Relaxed structures from a DFT study of the aqueous cleavage of the Si-H bond of Si(OSiH3)(SiH3)2-H (a cluster model of silicon's native oxide) by OH⁻; 3 further explicit waters

They can include metastable forms and fragments. Learned potentials proposed many of the starting structures.

The reactants' complex (17 H, 5 O and 4 Si atoms, charge -1, singlet), relaxed in B3LYP-D4 in a continuum of water:
26
pbc="F F F"
Si -0.562 1.759 -1.951
O -0.369 0.265 -1.267
Si -1.113 -0.746 -0.167
Si -1.483 0.382 1.865
Si -3.144 -1.522 -1.064
H -0.189 -1.889 0.048
O 2.304 -0.905 -1.753
O 2.975 -0.222 0.691
O 1.709 -1.581 2.519
O 2.156 2.251 0.581
H -0.87 2.755 -0.896
H 0.697 2.104 -2.644
H -1.682 1.714 -2.922
H -2.621 1.329 1.723
H -1.824 -0.608 2.921
H -0.284 1.153 2.287
H -3.816 -2.418 -0.086
H -2.925 -2.271 -2.331
H -4.042 -0.371 -1.347
H 2.606 -0.66 -0.817
H 3.928 -0.26 0.854
H 1.398 -0.555 -1.792
H 2.207 -1.061 1.798
H 1.139 -2.194 2.033
H 2.48 1.288 0.644
H 1.323 2.265 1.073

The products' complex (17 H, 5 O and 4 Si atoms, charge -1, singlet), relaxed in B3LYP-D4 in a continuum of water:
26
pbc="F F F"
Si -2.208 -0.685 1.761
O -1.426 0.338 0.743
Si -0.414 0.447 -0.582
Si -1.691 -0.294 -2.431
Si 0.039 2.758 -0.762
H 1.19 0.901 2.489
O 1.195 -2.069 1.674
O 1.377 -2.439 -2.084
O 0.922 -0.424 -0.413
O 3.18 0.855 0.154
H -3.586 -0.176 1.974
H -2.281 -2.051 1.184
H -1.51 -0.74 3.067
H -0.935 -0.177 -3.71
H -2.943 0.501 -2.59
H -2.095 -1.722 -2.283
H 0.956 3.047 -1.901
H -1.209 3.542 -0.997
H 0.674 3.301 0.472
H 1.079 -1.441 0.907
H 0.744 -3.125 -1.83
H 1.184 1.234 3.173
H 1.198 -1.496 2.454
H 1.198 -1.684 -1.451
H 2.328 0.373 -0.055
H 3.034 1.226 1.036

An intermediate (17 H, 5 O and 4 Si atoms, charge -1, singlet), relaxed in B3LYP-D4 in a continuum of water:
26
pbc="F F F"
Si -2.97 0.628 0.377
O -1.453 0.152 0.734
Si -0.083 -0.715 -0.224
Si -1.444 -2.491 -0.958
Si 0.229 1.159 -1.62
H 0.629 -0.853 1.071
O 1.402 -1.541 -0.989
O 2.708 1.745 1.707
O -0.049 1.854 2.303
O 3.561 -0.332 0.003
H -3.984 -0.188 1.099
H -3.172 2.049 0.773
H -3.26 0.516 -1.08
H -2.907 -2.338 -0.706
H -1.035 -3.767 -0.297
H -1.284 -2.721 -2.424
H -0.874 2.164 -1.585
H 1.481 1.894 -1.273
H 0.388 0.747 -3.048
H 1.389 -1.622 -1.954
H 2.927 0.991 1.115
H 1.739 1.702 1.86
H -0.158 1.565 3.221
H -0.595 1.218 1.769
H 2.784 -0.819 -0.398
H 4.032 -0.999 0.525
